Relaxed structures from a DFT study of the gas-phase silylation ZrCl4 + Si2H6 → Zr(SiH3)Cl3 + SiH3Cl

They can include metastable forms and fragments. Learned potentials proposed many of the starting structures.

A free molecule (3 Cl, 3 H, 1 Si and 1 Zr atoms, singlet), relaxed in ωB97X-D3(BJ):
8
pbc="F F F"
Zr 0.499 -0.91 0.865
Cl -0.65 -2.836 0.296
Cl 2.755 -0.914 0.35
Cl -0.044 -0.005 2.924
Si -0.494 0.899 -0.855
H -1.967 1.045 -0.678
H -0.234 0.487 -2.264
H 0.134 2.234 -0.638
